Relaxed structures: P42/mnm GeO2(110) on P-4m2 AlGaAs2(100) [zincblende (110)]

4 cells of GeO2(110) on 3 of AlGaAs2(100), with [001] along [001]; the film is strained by −1.4% and −3.7% in the plane and +0.6% along its normal. The learned potential PET-MAD placed the film on the substrate, for up to three pairs of terminations. DFT then relaxed up to 6 Å on each side of the interface, with the rest of the substrate held and the rest of the film rigid, and the same atoms of each slab alone.

The strained slab of P42/mnm GeO2(110) alone (48 Ge and 96 O atoms), relaxed in r2SCAN+rVV10:
144
Lattice="0 5.6719 0 -11.9877 0 0 0 0 32" pbc="T T F"
O -6.997 0.854 6.875
O -1.003 0.854 6.873
O -6.998 3.692 6.873
O -1.004 3.69 6.875
O -11.118 2.273 8.028
O -8.87 2.272 8.026
Ge -6.998 2.273 7.951
O -5.124 2.272 8.027
O -2.878 2.273 8.027
Ge -1.004 2.271 7.952
O -11.117 5.108 8.029
O -8.871 5.109 8.027
Ge -6.998 5.109 7.953
O -5.125 5.109 8.026
O -2.876 5.108 8.025
Ge -1.002 5.109 7.952
Ge -9.994 0.855 8.331
Ge -4 0.854 8.33
Ge -9.993 3.69 8.331
Ge -4.001 3.691 8.33
O -6.999 0.857 9.353
O -1.004 0.854 9.354
O -7 3.689 9.354
O -1.005 3.689 9.352
O -9.995 0.854 10.113
O -3.999 0.855 10.113
O -9.993 3.69 10.113
O -4 3.691 10.113
Ge -6.997 0.855 11.217
Ge -1.003 0.855 11.217
Ge -6.998 3.691 11.218
Ge -1.003 3.691 11.217
O -11.81 2.273 11.298
O -8.178 2.272 11.3
O -5.817 2.273 11.297
O -2.183 2.273 11.302
O -11.81 5.109 11.299
O -8.178 5.109 11.302
O -5.817 5.108 11.299
O -2.184 5.109 11.299
Ge -9.994 2.272 11.365
Ge -4 2.273 11.364
Ge -9.994 5.109 11.365
Ge -4.001 5.109 11.364
O -9.994 0.855 12.531
O -4 0.855 12.531
O -9.994 3.691 12.531
O -4 3.691 12.531
O -6.995 0.854 13.209
O -1.002 0.854 13.209
O -6.995 3.69 13.209
O -1.002 3.69 13.209
Ge -9.993 0.854 14.435
Ge -3.999 0.854 14.435
O -11.163 2.27 14.436
O -8.824 2.276 14.432
Ge -6.996 2.272 14.436
O -5.169 2.27 14.436
O -2.83 2.276 14.432
Ge -1.002 2.272 14.436
Ge -9.993 3.69 14.435
Ge -3.999 3.69 14.435
O -11.163 5.106 14.436
O -8.824 5.112 14.432
Ge -6.996 5.108 14.436
O -5.169 5.106 14.436
O -2.83 5.112 14.432
Ge -1.002 5.108 14.436
O -6.997 0.855 15.661
O -1.004 0.855 15.661
O -6.997 3.691 15.661
O -1.004 3.691 15.661
O -9.992 0.854 16.339
O -3.998 0.854 16.339
O -9.992 3.69 16.339
O -3.998 3.69 16.339
Ge -6.996 0.854 17.565
Ge -1.003 0.854 17.565
O -11.821 2.276 17.562
Ge -9.993 2.272 17.566
O -8.166 2.27 17.566
O -5.827 2.276 17.562
Ge -3.999 2.272 17.566
O -2.172 2.27 17.566
Ge -6.996 3.69 17.565
Ge -1.003 3.69 17.565
O -11.821 5.112 17.562
Ge -9.993 5.108 17.566
O -8.166 5.106 17.566
O -5.827 5.112 17.562
Ge -3.999 5.108 17.566
O -2.172 5.106 17.566
O -9.994 0.855 18.79
O -4 0.855 18.79
O -9.994 3.691 18.79
O -4 3.691 18.79
O -6.995 0.854 19.469
O -1.002 0.854 19.469
O -6.995 3.69 19.469
O -1.002 3.69 19.469
Ge -6.996 2.272 20.632
Ge -1.002 2.272 20.632
Ge -6.996 5.108 20.632
Ge -1.002 5.108 20.632
O -11.174 2.272 20.702
O -8.812 2.272 20.698
O -5.18 2.272 20.702
O -2.818 2.272 20.698
O -11.174 5.108 20.702
O -8.812 5.108 20.698
O -5.18 5.108 20.702
O -2.818 5.108 20.698
Ge -9.993 0.854 20.769
Ge -3.999 0.854 20.769
Ge -9.993 3.69 20.769
Ge -3.999 3.69 20.769
O -6.997 0.854 21.885
O -1.003 0.854 21.885
O -6.997 3.69 21.885
O -1.003 3.69 21.885
O -9.99 0.853 22.641
O -3.996 0.853 22.641
O -9.99 3.689 22.641
O -3.996 3.689 22.641
Ge -6.995 0.854 23.667
Ge -1.002 0.854 23.667
Ge -6.995 3.69 23.667
Ge -1.002 3.69 23.667
O -11.87 2.273 23.984
Ge -9.992 2.273 24.03
O -8.114 2.273 23.991
O -5.876 2.273 23.984
Ge -3.998 2.273 24.03
O -2.12 2.273 23.991
O -11.87 5.109 23.984
Ge -9.992 5.109 24.03
O -8.114 5.109 23.991
O -5.876 5.109 23.984
Ge -3.998 5.109 24.03
O -2.12 5.109 23.991
O -9.995 0.855 25.114
O -4.001 0.855 25.114
O -9.995 3.691 25.114
O -4.001 3.691 25.114
